Relaxed point defects in SiS2 (I-42d)

Each is one defect in a periodic cell, named by the atoms that it adds and removes. Nearby atoms may have rearranged, and its site needn't be the most stable one. Unless it was free, the lattice is the bulk crystal's, which may come from another functional.

V in place of one Si atom (S32Si15V, charge +1), relaxed in r2SCAN:
48
Lattice="-11.1059 0 0 0 -11.1059 0 -5.5529 -5.5529 8.6998" pbc="T T T"
Si -5.555 -11.102 0.016
Si -5.56 -5.551 -0.001
S -9.898 -9.685 1.105
S -4.341 -9.72 1.093
S -1.213 -6.964 1.062
S -6.767 -6.945 1.084
S -9.901 -4.167 1.075
S -4.354 -4.169 1.094
S -6.773 -1.392 1.077
S -1.217 -1.424 1.108
Si -11.121 -8.277 2.226
Si -5.551 -8.319 2.171
Si -11.1 -2.838 2.22
Si -5.562 -2.777 2.17
S -9.733 -12.677 3.256
S -4.162 -12.672 3.25
S -12.47 -9.536 3.279
S -6.941 -9.527 3.262
S -9.71 -7.09 3.277
S -4.147 -7.121 3.255
S -12.517 -4.018 3.272
S -6.95 -3.977 3.268
Si -8.332 -13.868 4.349
Si -2.778 -8.336 4.35
Si -2.79 -2.775 4.345
Si -8.326 -8.328 4.355
S -12.679 -12.514 5.44
S -7.129 -12.498 5.449
S -9.545 -9.71 5.434
S -3.987 -9.718 5.438
S -12.638 -6.956 5.422
S -7.126 -6.925 5.434
S -3.984 -4.188 5.424
S -9.571 -4.145 5.423
Si -13.88 -11.11 6.523
Si -8.341 -11.097 6.528
Si -8.383 -5.557 6.475
Si -13.819 -5.537 6.468
S -12.497 -15.444 7.623
S -6.956 -15.445 7.581
S -15.268 -12.321 7.612
S -9.717 -12.308 7.615
S -12.492 -9.898 7.602
S -6.938 -9.891 7.607
S -15.216 -6.76 7.599
S -9.698 -6.753 7.635
Si -5.556 -11.11 8.681
V -16.655 -5.56 8.699

V in place of one Si atom (S32Si15V, charge -1, atomic moments summing to 1.8 μB), relaxed in r2SCAN:
48
Lattice="-11.1059 0 0 0 -11.1059 0 -5.5529 -5.5529 8.6998" pbc="T T T"
S -4.359 -9.731 1.122
S -9.804 -9.584 1.11
S -6.761 -6.951 1.08
S -1.196 -6.931 1.097
S -9.927 -4.188 1.109
S -4.354 -4.167 1.09
S -1.31 -1.524 1.109
S -6.753 -1.388 1.1
Si -11.036 -8.295 2.176
Si -5.556 -8.325 2.192
Si -11.187 -2.811 2.179
Si -5.556 -2.776 2.189
S -9.749 -12.687 3.211
S -12.459 -9.525 3.224
S -4.158 -12.703 3.286
S -6.949 -9.504 3.294
S -9.733 -7.057 3.344
S -4.152 -7.12 3.257
S -6.948 -3.98 3.267
S -12.485 -4.047 3.352
Si -13.836 -8.328 4.319
Si -8.377 -2.772 4.32
Si -8.337 -8.282 4.376
Si -13.887 -2.821 4.378
S -12.607 -6.93 5.345
S -12.681 -12.508 5.442
S -7.158 -12.502 5.415
S -9.542 -9.711 5.432
S -3.955 -9.711 5.405
S -9.6 -4.171 5.351
S -7.14 -6.913 5.479
S -3.972 -4.204 5.475
Si -13.884 -11.104 6.509
Si -8.337 -11.102 6.511
Si -13.842 -5.626 6.516
Si -8.36 -5.473 6.518
S -12.468 -15.467 7.585
S -7.058 -15.354 7.579
S -15.277 -12.302 7.59
S -9.711 -12.309 7.62
S -12.496 -9.899 7.609
S -6.934 -9.903 7.583
S -15.12 -6.858 7.591
S -9.723 -6.735 7.6
Si -11.106 -16.657 8.699
Si -11.111 -11.105 8.699
Si -5.56 -11.106 8.696
V -16.655 -5.559 8.698

V in place of one Si atom (S32Si15V, charge -3, atomic moments summing to 3.1 μB), loosely relaxed in r2SCAN:
48
Lattice="-11.1059 0 0 0 -11.1059 0 -5.5529 -5.5529 8.6998" pbc="T T T"
Si -5.566 -11.095 0.019
Si -5.557 -5.582 0.024
S -9.948 -9.757 0.966
S -1.319 -1.518 1.002
S -6.761 -6.965 1.121
S -1.198 -6.922 1.104
S -9.945 -4.208 1.084
S -4.353 -4.167 1.081
S -6.759 -1.388 1.129
S -4.388 -9.752 1.185
Si -11.01 -8.411 2.065
Si -11.235 -2.763 2.069
Si -5.557 -2.78 2.189
Si -5.58 -8.363 2.253
S -9.759 -12.696 3.138
S -12.498 -9.566 3.165
S -9.749 -7.158 3.248
S -6.948 -3.986 3.248
S -4.169 -12.725 3.316
S -6.957 -9.527 3.33
S -4.164 -7.147 3.294
S -12.486 -4.03 3.309
Si -13.788 -8.345 4.303
Si -8.438 -2.8 4.27
Si -13.881 -2.858 4.376
Si -8.296 -8.207 4.46
S -9.612 -4.266 5.223
S -12.532 -6.932 5.263
S -12.676 -12.532 5.441
S -7.217 -12.52 5.362
S -9.557 -9.743 5.432
S -3.921 -9.728 5.402
S -3.928 -4.268 5.481
S -6.905 -6.687 5.962
Si -13.884 -11.133 6.508
Si -8.376 -11.125 6.489
Si -13.785 -5.719 6.529
Si -8.323 -5.302 6.644
S -6.937 -9.948 7.539
S -12.453 -15.472 7.577
S -15.28 -12.33 7.576
S -12.499 -9.94 7.626
S -14.942 -6.965 7.623
S -9.735 -6.663 7.603
S -9.721 -12.337 7.651
S -7.394 -14.998 7.784
V -5.755 -5.586 8.156
Si -5.575 -11.134 8.69

V in place of one Si atom (S32Si15V, charge -2, atomic moments summing to 2.5 μB), relaxed in r2SCAN:
48
Lattice="-11.1059 0 0 0 -11.1059 0 -5.5529 -5.5529 8.6998" pbc="T T T"
V -11.099 -11.134 0.226
S -9.698 -9.394 1.037
S -4.355 -9.735 1.133
S -6.758 -6.951 1.065
S -1.19 -6.895 1.105
S -9.941 -4.21 1.113
S -4.356 -4.167 1.082
S -1.436 -1.708 1.071
S -6.751 -1.388 1.11
Si -10.96 -8.241 2.146
Si -5.551 -8.321 2.187
Si -11.267 -2.867 2.165
Si -5.561 -2.783 2.191
S -9.807 -12.724 3.181
S -12.412 -9.492 3.18
S -4.136 -7.12 3.236
S -4.169 -12.736 3.314
S -6.951 -9.476 3.299
S -6.966 -3.983 3.25
S -9.737 -6.999 3.405
S -12.481 -4.103 3.432
Si -13.799 -8.32 4.29
Si -8.409 -2.782 4.301
Si -8.335 -8.244 4.388
Si -13.894 -2.862 4.407
S -12.605 -6.927 5.344
S -12.683 -12.507 5.429
S -7.18 -12.492 5.362
S -9.546 -9.706 5.409
S -3.934 -9.704 5.361
S -9.593 -4.169 5.368
S -7.129 -6.92 5.513
S -3.984 -4.207 5.522
Si -13.883 -11.095 6.481
Si -8.341 -11.1 6.477
Si -13.876 -5.669 6.561
Si -8.309 -5.435 6.563
S -15.284 -12.283 7.548
S -6.93 -9.911 7.534
S -12.46 -15.484 7.579
S -6.996 -15.362 7.588
S -9.71 -12.302 7.606
S -12.498 -9.899 7.6
S -15.151 -6.867 7.612
S -9.721 -6.716 7.595
Si -11.11 -11.103 8.689
Si -5.565 -11.102 8.676
Si -11.103 -5.552 8.699

V in place of one Si atom (S32Si15V, atomic moments summing to 0.9 μB), relaxed in r2SCAN:
48
Lattice="-11.1059 0 0 0 -11.1059 0 -5.5529 -5.5529 8.6998" pbc="T T T"
Si -5.554 -11.102 0.009
Si -5.559 -5.551 0
S -4.348 -9.724 1.107
S -6.762 -6.948 1.083
S -1.209 -6.95 1.072
S -9.909 -4.176 1.086
S -4.354 -4.167 1.092
S -6.765 -1.389 1.089
S -9.873 -9.688 1.161
S -1.242 -1.433 1.154
Si -11.093 -8.288 2.202
Si -5.552 -8.321 2.184
Si -11.128 -2.823 2.203
Si -5.56 -2.776 2.18
S -9.728 -12.689 3.245
S -4.159 -12.682 3.262
S -12.478 -9.523 3.262
S -6.941 -9.522 3.275
S -9.724 -7.076 3.301
S -4.155 -7.116 3.262
S -12.494 -4.03 3.309
S -6.941 -3.98 3.275
Si -13.868 -8.324 4.346
Si -8.347 -2.774 4.347
Si -8.337 -8.312 4.352
Si -2.78 -2.791 4.351
S -12.677 -12.503 5.433
S -7.136 -12.499 5.437
S -9.544 -9.716 5.425
S -3.977 -9.716 5.425
S -12.625 -6.937 5.39
S -7.139 -6.932 5.446
S -9.584 -4.164 5.394
S -3.974 -4.182 5.439
Si -13.882 -11.108 6.514
Si -8.337 -11.098 6.517
Si -13.834 -5.567 6.491
Si -8.37 -5.53 6.494
S -6.963 -15.42 7.533
S -15.219 -6.787 7.542
S -12.485 -15.451 7.611
S -15.271 -12.313 7.603
S -9.713 -12.305 7.616
S -12.494 -9.901 7.604
S -6.937 -9.895 7.597
S -9.71 -6.747 7.625
Si -5.558 -11.108 8.689
V -5.552 -5.561 8.698

B in place of one Si atom (BS32Si15, charge +1), loosely relaxed in r2SCAN:
48
Lattice="-11.1059 0 0 0 -11.1059 0 -5.5529 -5.5529 8.6998" pbc="T T T"
S -1.176 -1.335 0.939
S -4.262 -9.734 1.048
S -6.722 -1.381 1.049
S -6.715 -6.997 1.07
S -1.418 -6.829 1.088
S -9.947 -4.209 1.082
S -4.337 -4.188 1.073
S -9.721 -9.158 1.46
Si -5.481 -8.367 2.145
Si -5.537 -2.777 2.145
Si -11.127 -2.746 2.102
Si -11.467 -8.252 2.179
S -9.442 -7.492 2.759
S -9.721 -12.67 3.204
S -4.17 -12.666 3.247
S -6.945 -3.98 3.212
S -12.499 -3.921 3.249
S -6.811 -9.648 3.25
S -4.179 -7.114 3.282
S -12.559 -9.523 3.4
Si -8.341 -2.785 4.299
Si -2.801 -13.863 4.356
Si -8.195 -8.494 4.361
Si -2.884 -8.301 4.471
S -7.13 -6.95 5.304
S -7.144 -12.532 5.433
S -9.553 -9.747 5.374
S -9.511 -4.201 5.413
S -4.021 -4.148 5.445
S -12.732 -12.472 5.474
S -4.072 -9.705 5.531
S -12.767 -6.94 5.556
Si -8.365 -11.146 6.497
Si -8.304 -5.585 6.495
Si -13.948 -11.111 6.58
Si -13.937 -5.474 6.606
S -6.685 -15.744 7.53
S -12.444 -15.412 7.6
S -15.357 -12.336 7.631
S -9.773 -12.33 7.558
S -7.008 -9.891 7.573
S -9.695 -6.781 7.573
S -12.545 -9.909 7.657
S -15.178 -6.526 8.05
B -5.786 -6.043 8.329
Si -11.113 -11.108 8.689
Si -5.628 -11.085 8.671
Si -11.063 -5.549 8.668

B in place of one Si atom (BS32Si15, charge +3), relaxed in r2SCAN:
48
Lattice="-11.1059 0 0 0 -11.1059 0 -5.5529 -5.5529 8.6998" pbc="T T T"
Si -11.111 -5.484 0.045
S -0.358 -10.2 0.204
S -1.04 -1.49 0.803
S -4.317 -9.77 0.918
S -6.76 -6.972 1.005
S -4.383 -4.156 1.099
S -6.793 -1.368 1.061
S -9.929 -9.376 1.155
S -1.28 -6.791 1.195
S -9.868 -4.161 1.18
Si -5.511 -8.37 2.024
Si -5.594 -2.754 2.154
Si -11.081 -2.839 2.305
Si -11.218 -8.018 2.427
S -6.922 -9.579 3.128
S -4.184 -7.174 3.184
S -12.619 -3.953 3.226
S -7.015 -3.936 3.25
S -4.206 -12.651 3.257
S -9.802 -12.579 3.295
S -12.411 -9.489 3.346
S -9.583 -6.963 3.484
Si -8.322 -13.774 4.336
Si -2.854 -8.365 4.339
Si -2.9 -13.871 4.403
Si -8.124 -8.387 4.363
S -12.732 -6.922 5.333
S -7.087 -12.43 5.429
S -4.039 -9.789 5.379
S -9.454 -9.667 5.403
S -7.157 -6.786 5.414
S -4.121 -4.224 5.445
S -12.737 -12.562 5.497
Si -9.081 -5.939 5.708
S -9.53 -3.917 5.655
Si -13.908 -11.11 6.539
Si -8.303 -11.061 6.54
Si -13.906 -5.549 6.461
S -9.939 -6.87 7.388
S -12.604 -15.429 7.594
S -9.689 -12.256 7.61
S -12.514 -9.871 7.565
S -6.903 -9.817 7.622
S -15.056 -7.048 7.59
S -15.315 -12.29 7.672
B -16.359 -6.352 8.484
Si -11.181 -5.563 8.592
Si -11.13 -11.07 8.668

B in place of one Si atom (BS32Si15, charge +2, atomic moments summing to 0.7 μB), loosely relaxed in r2SCAN:
48
Lattice="-11.1059 0 0 0 -11.1059 0 -5.5529 -5.5529 8.6998" pbc="T T T"
Si -11.101 -5.486 0.024
S -4.325 -9.789 0.932
S -1.056 -1.366 0.921
S -6.759 -6.985 1.012
S -4.379 -4.174 1.084
S -6.795 -1.393 1.068
S -9.884 -9.376 1.243
S -1.258 -6.79 1.198
S -9.871 -4.174 1.156
Si -5.509 -8.379 2.035
Si -11.107 -2.785 2.193
Si -5.59 -2.783 2.152
Si -11.206 -8.041 2.413
S -6.911 -9.591 3.146
S -4.208 -12.673 3.246
S -4.19 -7.172 3.189
S -7.002 -3.981 3.241
S -12.555 -3.95 3.238
S -9.756 -12.619 3.257
S -12.43 -9.479 3.342
S -9.585 -6.982 3.533
Si -8.335 -13.823 4.309
Si -2.862 -13.885 4.362
Si -8.122 -8.417 4.389
Si -2.856 -8.357 4.352
S -7.092 -12.512 5.443
S -4.044 -9.768 5.399
S -9.447 -9.728 5.392
S -12.769 -6.925 5.392
S -4.1 -4.214 5.426
S -12.738 -12.539 5.463
S -7.169 -6.831 5.463
S -9.543 -3.962 5.631
Si -9.107 -5.984 5.696
Si -13.913 -11.109 6.525
Si -8.292 -11.124 6.536
Si -13.958 -5.561 6.514
S -9.956 -6.888 7.4
S -12.609 -15.437 7.606
S -9.705 -12.297 7.604
S -12.508 -9.886 7.565
S -6.938 -9.865 7.617
S -15.305 -12.291 7.65
S -15.15 -6.951 7.696
S -5.72 -15.409 8.566
B -16.442 -6.148 8.593
Si -11.194 -5.578 8.599
Si -11.127 -11.093 8.661

B in place of one Si atom (BS64Si31, charge -1), relaxed in r2SCAN:
96
Lattice="0 -11.1059 -8.6998 -11.1059 0 -8.6998 11.1059 0 -8.6998" pbc="T T T"
S -1.431 -9.559 -22.845
Si 2.755 -8.358 -21.781
S 1.57 -9.738 -20.661
S -1.576 -6.936 -20.665
S -3.986 -9.699 -20.645
Si -2.785 -11.097 -19.572
Si -2.777 -5.55 -19.568
S -6.966 -9.894 -18.479
S -1.392 -9.898 -18.478
S 4.176 -9.91 -18.492
S -4.166 -6.752 -18.471
S 1.377 -6.753 -18.488
S -1.398 -4.338 -18.481
Si -5.579 -11.099 -17.408
Si -5.553 -5.553 -17.374
Si 0.007 -5.527 -17.394
S -10.011 -9.852 -16.398
S -1.096 -1.255 -16.398
S -4.354 -9.728 -16.315
S 1.208 -9.714 -16.323
S 6.768 -9.707 -16.322
S -6.751 -6.944 -16.283
S -1.196 -6.929 -16.31
S 4.354 -6.94 -16.331
S -4.355 -4.161 -16.284
S 1.211 -4.139 -16.324
Si 11.095 -8.44 -15.306
Si 0.01 -2.666 -15.307
Si -5.548 -8.348 -15.208
Si 0.009 -8.321 -15.229
Si 5.556 -8.328 -15.233
S -9.741 -7.204 -14.201
S 1.407 -7.119 -14.156
S -1.366 -3.901 -14.203
S -6.934 -9.563 -14.134
S -1.368 -9.536 -14.142
S 4.17 -9.529 -14.137
S -4.155 -7.158 -14.109
S 6.932 -7.116 -14.138
S 4.173 -3.989 -14.14
S -6.951 -3.947 -14.109
S -4.172 -1.542 -14.133
S 1.43 -1.547 -14.145
Si 8.328 -8.328 -13.059
Si 2.777 -2.778 -13.06
Si -2.755 -2.748 -13.082
Si -2.748 -8.35 -13.021
Si 2.778 -8.328 -13.042
Si 8.328 -2.779 -13.042
S 1.547 -9.675 -11.957
S -7.159 -6.951 -11.995
S -1.543 -6.933 -11.97
S 3.99 -6.932 -11.964
S -9.563 -4.172 -11.969
S -3.947 -4.155 -11.994
S 1.576 -4.169 -11.965
S 7.116 -4.173 -11.963
S -1.57 -1.367 -11.962
S -3.901 -9.74 -11.901
S -7.204 -1.365 -11.902
S 3.986 -1.406 -11.947
Si -8.348 -5.559 -10.894
Si 2.777 -5.555 -10.869
Si -2.758 -5.547 -10.894
Si 2.784 -0.009 -10.873
Si 2.666 -11.095 -10.796
S -4.162 -6.75 -9.819
S 1.397 -6.767 -9.782
S -6.945 -4.355 -9.818
S -1.377 -4.353 -9.787
S 4.165 -4.353 -9.77
S -4.177 -1.196 -9.793
S 1.391 -1.208 -9.779
S 6.966 -1.21 -9.78
S -1.254 -10.01 -9.706
S -9.852 -1.094 -9.707
Si -5.553 -5.553 -8.728
Si -0.007 -5.579 -8.694
Si 0 -0.001 -8.7
Si 5.58 -0.006 -8.709
S -1.211 -6.966 -7.623
S -4.353 -4.165 -7.632
S 1.195 -4.177 -7.61
S -6.768 -1.397 -7.621
S -1.209 -1.392 -7.622
S 4.353 -1.377 -7.614
Si -5.556 -2.777 -6.534
Si -0.009 -2.785 -6.529
Si 5.548 -2.758 -6.508
S -1.408 -3.987 -5.457
S -4.17 -1.576 -5.437
S 1.367 -1.57 -5.44
Si 2.748 -2.755 -4.321
S -1.547 -1.431 -3.258
Si -2.666 -0.01 -2.097
B -0.001 0.001 -0.002

B in place of one Si atom (BS64Si31, atomic moments summing to 0.6 μB), relaxed in r2SCAN:
96
Lattice="0 -11.1059 -8.6998 -11.1059 0 -8.6998 11.1059 0 -8.6998" pbc="T T T"
S -1.456 -9.553 -22.814
Si 2.766 -8.378 -21.791
S 1.571 -9.743 -20.671
S -1.577 -6.925 -20.656
S -4.003 -9.696 -20.643
Si -2.789 -11.096 -19.575
S -7.016 -9.899 -18.458
S -1.391 -9.902 -18.486
S 4.195 -9.912 -18.517
S -4.157 -6.748 -18.473
S 1.38 -6.749 -18.495
S -1.39 -4.32 -18.486
Si 5.595 -11.104 -17.417
Si -5.554 -5.553 -17.386
Si 0.007 -5.527 -17.407
S 1.235 -4.109 -16.372
S -10.106 -10.022 -16.293
S -4.361 -9.734 -16.336
S 1.211 -9.714 -16.328
S 6.776 -9.691 -16.334
S -6.751 -6.945 -16.295
S -1.192 -6.911 -16.309
S 4.355 -6.939 -16.347
S -4.355 -4.161 -16.299
S -1.009 -1.106 -16.308
Si 11.028 -8.419 -15.277
Si 0.073 -2.694 -15.282
Si -5.548 -8.351 -15.227
Si 0.015 -8.316 -15.239
Si 5.554 -8.321 -15.242
S -9.72 -7.233 -14.268
S -1.386 -3.882 -14.266
S -1.371 -9.536 -14.165
S 4.173 -9.534 -14.156
S 1.416 -7.107 -14.174
S -6.928 -9.578 -14.148
S -4.162 -7.153 -14.131
S 6.928 -7.103 -14.142
S -6.943 -3.955 -14.132
S 4.177 -4.006 -14.145
S 1.45 -1.557 -14.118
S -4.176 -1.532 -14.149
Si -2.748 -8.342 -13.052
Si 2.784 -8.326 -13.068
Si -2.764 -2.732 -13.093
Si 8.299 -8.301 -13.032
Si 2.804 -2.807 -13.037
S 1.553 -9.682 -11.987
S -7.163 -6.946 -12.029
S -1.542 -6.924 -12.001
S 3.99 -6.943 -11.97
S -9.561 -4.182 -12.001
S -3.94 -4.16 -12.026
S 1.576 -4.182 -11.959
S 7.116 -4.16 -11.966
S -1.57 -1.365 -11.973
S -3.908 -9.73 -11.925
S -7.195 -1.377 -11.927
S 4.003 -1.413 -11.949
Si 2.677 -11.1 -10.851
Si -8.348 -5.557 -10.913
Si -2.758 -5.551 -10.912
Si 2.782 -5.574 -10.87
Si 8.322 -5.533 -10.869
Si 2.79 -0.015 -10.876
S -1.243 -9.983 -9.78
S 1.39 -6.79 -9.788
S -4.169 -6.75 -9.846
S -6.94 -4.359 -9.844
S -1.383 -4.361 -9.789
S 4.151 -4.359 -9.77
S -4.194 -1.198 -9.815
S 1.393 -1.21 -9.788
S 7.015 -1.207 -9.761
S -9.857 -1.125 -9.778
Si -5.552 -5.553 -8.743
Si -0.004 -5.584 -8.708
Si -5.592 -0.002 -8.718
Si 0.002 -0.003 -8.703
S -1.233 -7.005 -7.675
S -4.352 -4.166 -7.648
S 1.193 -4.201 -7.606
S -6.772 -1.413 -7.632
S -1.208 -1.396 -7.628
S 4.363 -1.369 -7.634
Si -5.553 -2.787 -6.541
Si -0.015 -2.794 -6.536
Si 5.548 -2.756 -6.528
S -1.416 -4.003 -5.472
S -4.173 -1.573 -5.453
S 1.372 -1.573 -5.466
Si -2.782 -2.78 -4.366
Si 2.751 -2.764 -4.353
S -1.547 -1.424 -3.287
Si -2.673 -0.007 -2.151
B 0.002 -0.002 -0.178

Co in place of one Si atom (CoS32Si15, charge -1, atomic moments summing to 3.4 μB), relaxed in r2SCAN:
48
Lattice="-11.1059 0 0 0 -11.1059 0 -5.5529 -5.5529 8.6998" pbc="T T T"
Si -5.551 -11.105 0.003
Si -5.559 -5.552 0.001
S -4.349 -9.726 1.113
S -6.762 -6.95 1.081
S -1.195 -6.945 1.079
S -9.924 -4.17 1.088
S -4.354 -4.17 1.094
S -6.76 -1.392 1.093
S -1.242 -1.416 1.141
S -9.871 -9.693 1.151
Si -11.06 -8.323 2.171
Si -5.555 -8.327 2.187
Si -11.161 -2.778 2.17
Si -5.557 -2.775 2.186
S -9.718 -12.689 3.232
S -12.487 -9.52 3.243
S -4.153 -12.69 3.265
S -6.95 -9.517 3.272
S -9.737 -7.078 3.314
S -4.163 -7.117 3.262
S -12.471 -4.021 3.324
S -6.937 -3.981 3.275
Si -13.855 -8.32 4.338
Si -8.363 -2.783 4.341
Si -8.344 -8.3 4.354
Si -13.878 -2.805 4.357
S -12.681 -12.496 5.437
S -7.149 -12.508 5.437
S -9.545 -9.722 5.423
S -3.968 -9.71 5.425
S -12.634 -6.926 5.376
S -9.579 -4.19 5.375
S -7.144 -6.946 5.461
S -3.966 -4.176 5.453
Si -13.886 -11.104 6.515
Si -8.337 -11.1 6.513
Si -13.871 -5.602 6.525
Si -8.331 -5.499 6.525
S -6.954 -15.418 7.54
S -12.481 -15.466 7.605
S -15.272 -12.309 7.601
S -9.715 -12.307 7.618
S -12.494 -9.898 7.61
S -6.94 -9.895 7.59
S -15.227 -6.788 7.558
S -9.706 -6.738 7.623
Si -5.56 -11.104 8.694
Co -5.551 -5.554 8.696

Co in place of one Si atom (CoS32Si15, charge +1), relaxed in r2SCAN:
48
Lattice="-11.1059 0 0 0 -11.1059 0 -5.5529 -5.5529 8.6998" pbc="T T T"
Si -11.106 -5.554 0.007
Si -5.561 -5.56 0.004
S -9.966 -9.741 1.06
S -4.343 -9.735 1.076
S -6.767 -6.957 1.085
S -1.232 -6.952 1.079
S -9.875 -4.17 1.087
S -4.359 -4.174 1.095
S -6.779 -1.398 1.056
S -1.141 -1.377 1.072
Si -11.16 -8.324 2.203
Si -5.555 -8.342 2.163
Si -11.05 -2.787 2.203
Si -5.562 -2.77 2.161
S -4.161 -12.645 3.22
S -6.939 -9.568 3.244
S -9.702 -7.152 3.222
S -12.516 -3.96 3.213
S -9.686 -12.666 3.288
S -12.503 -9.555 3.295
S -4.167 -7.133 3.256
S -6.926 -3.98 3.279
Si -2.789 -13.85 4.322
Si -8.325 -8.37 4.337
Si -8.297 -13.875 4.373
Si -2.81 -8.349 4.36
S -12.682 -12.501 5.438
S -9.534 -9.74 5.434
S -7.122 -6.964 5.41
S -3.994 -4.156 5.388
S -7.1 -12.509 5.49
S -4.009 -9.734 5.455
S -12.701 -6.977 5.477
S -9.517 -4.151 5.48
Si -13.888 -11.117 6.537
Si -8.342 -5.605 6.5
Si -13.869 -5.501 6.482
Si -8.326 -11.106 6.552
S -6.913 -15.516 7.635
S -12.49 -15.431 7.602
S -15.272 -12.328 7.635
S -9.71 -12.317 7.63
S -12.494 -9.906 7.608
S -6.935 -9.885 7.632
S -9.705 -6.787 7.628
S -15.278 -6.695 7.615
Co -16.654 -5.565 8.694
Si -11.112 -5.559 8.69

Co in place of one Si atom (CoS32Si15, charge +3, atomic moments summing to 1.4 μB), relaxed in r2SCAN:
48
Lattice="-11.1059 0 0 0 -11.1059 0 -5.5529 -5.5529 8.6998" pbc="T T T"
Si -5.563 -5.563 0.013
Si -11.103 -5.541 0.001
S -6.797 -1.403 1.037
S -9.974 -9.74 1.066
S -4.333 -9.736 1.081
S -6.781 -6.956 1.085
S -1.242 -6.95 1.068
S -4.356 -4.17 1.095
S -9.858 -4.143 1.065
S -1.131 -1.345 1.085
Si -11.173 -8.29 2.231
Si -5.552 -8.333 2.159
Si -11.034 -2.796 2.217
Si -5.572 -2.768 2.154
S -4.18 -12.626 3.211
S -9.675 -7.135 3.205
S -4.158 -7.121 3.248
S -12.539 -3.96 3.175
S -9.697 -12.651 3.304
S -12.485 -9.55 3.316
S -6.924 -9.571 3.252
S -6.944 -3.983 3.274
Si -2.805 -13.84 4.299
Si -8.312 -8.364 4.338
Si -8.298 -13.865 4.387
Si -2.821 -8.348 4.37
S -12.679 -12.519 5.431
S -9.544 -9.726 5.43
S -7.102 -6.953 5.414
S -4.007 -4.156 5.371
S -7.085 -12.503 5.495
S -4.027 -9.741 5.453
S -12.698 -6.993 5.508
S -9.528 -4.137 5.498
Si -13.894 -11.127 6.522
Si -8.324 -11.092 6.545
Si -8.358 -5.612 6.483
Si -13.851 -5.474 6.455
S -6.902 -15.511 7.634
S -12.504 -15.414 7.623
S -15.269 -12.332 7.646
S -9.712 -12.317 7.621
S -12.482 -9.912 7.582
S -6.938 -9.866 7.636
S -15.294 -6.671 7.605
S -9.684 -6.79 7.652
Co -16.651 -5.55 8.696
Si -11.112 -5.556 8.697

Co in place of one Si atom (CoS32Si15, charge -3, atomic moments summing to 1.9 μB), loosely relaxed in r2SCAN:
48
Lattice="-11.1059 0 0 0 -11.1059 0 -5.5529 -5.5529 8.6998" pbc="T T T"
Si -5.556 -5.552 0.007
Si -0.01 -5.544 0.016
S -9.858 -9.694 1.098
S -4.357 -9.737 1.146
S -6.762 -6.955 1.077
S -1.177 -6.922 1.109
S -9.95 -4.169 1.112
S -4.349 -4.17 1.097
S -6.744 -1.393 1.117
S -1.265 -1.408 1.097
Si -10.982 -8.371 2.115
Si -11.244 -2.72 2.121
Si -5.564 -8.338 2.201
Si -5.546 -2.771 2.205
S -9.72 -12.682 3.187
S -12.495 -9.518 3.189
S -4.146 -12.717 3.303
S -6.977 -9.5 3.283
S -4.181 -7.126 3.276
S -6.93 -3.981 3.277
S -9.753 -7.073 3.35
S -12.457 -4.023 3.365
Si -13.816 -8.322 4.309
Si -8.403 -2.781 4.308
Si -8.351 -8.261 4.379
Si -13.87 -2.848 4.398
S -12.604 -6.909 5.299
S -9.603 -4.212 5.297
S -7.172 -12.515 5.42
S -9.545 -9.721 5.433
S -3.948 -9.695 5.418
S -12.682 -12.493 5.454
S -7.154 -6.926 5.5
S -3.948 -4.2 5.515
Si -13.893 -11.097 6.515
Si -8.331 -11.102 6.508
Si -13.863 -5.691 6.573
Si -8.332 -5.416 6.559
S -12.447 -15.484 7.583
S -7.092 -15.325 7.609
S -15.278 -12.296 7.595
S -9.709 -12.305 7.629
S -12.497 -9.898 7.624
S -6.936 -9.899 7.575
S -9.728 -6.727 7.595
S -15.076 -6.884 7.655
Co -5.55 -5.562 8.535
Si -11.097 -5.556 8.698

Co in place of one Si atom (CoS32Si15, charge -2, atomic moments summing to 2.7 μB), relaxed in r2SCAN:
48
Lattice="-11.1059 0 0 0 -11.1059 0 -5.5529 -5.5529 8.6998" pbc="T T T"
Si -5.558 -5.553 0.003
Si -0.009 -5.55 0.001
S -4.353 -9.732 1.126
S -9.823 -9.629 1.11
S -6.763 -6.954 1.076
S -1.187 -6.929 1.096
S -9.937 -4.18 1.105
S -4.353 -4.168 1.091
S -1.294 -1.476 1.102
S -6.756 -1.39 1.102
Si -11.016 -8.334 2.142
Si -11.209 -2.763 2.143
Si -5.559 -8.333 2.19
Si -5.554 -2.771 2.19
S -9.731 -12.693 3.206
S -12.477 -9.516 3.216
S -4.152 -12.703 3.282
S -6.96 -9.506 3.282
S -9.746 -7.073 3.343
S -4.166 -7.126 3.261
S -6.936 -3.977 3.271
S -12.463 -4.025 3.355
Si -13.829 -8.32 4.322
Si -8.387 -2.784 4.324
Si -8.345 -8.28 4.372
Si -13.877 -2.825 4.377
S -12.621 -6.914 5.342
S -9.589 -4.2 5.344
S -12.682 -12.493 5.441
S -7.164 -12.513 5.424
S -9.546 -9.724 5.426
S -3.952 -9.7 5.417
S -7.145 -6.937 5.485
S -3.962 -4.185 5.483
Si -13.889 -11.1 6.513
Si -8.335 -11.104 6.509
Si -13.881 -5.646 6.55
Si -8.317 -5.455 6.546
S -12.466 -15.478 7.588
S -7.011 -15.372 7.568
S -15.276 -12.302 7.592
S -9.714 -12.307 7.623
S -12.495 -9.898 7.616
S -6.938 -9.901 7.579
S -15.161 -6.837 7.597
S -9.715 -6.726 7.606
Co -16.654 -5.556 8.694
Si -11.102 -5.553 8.697
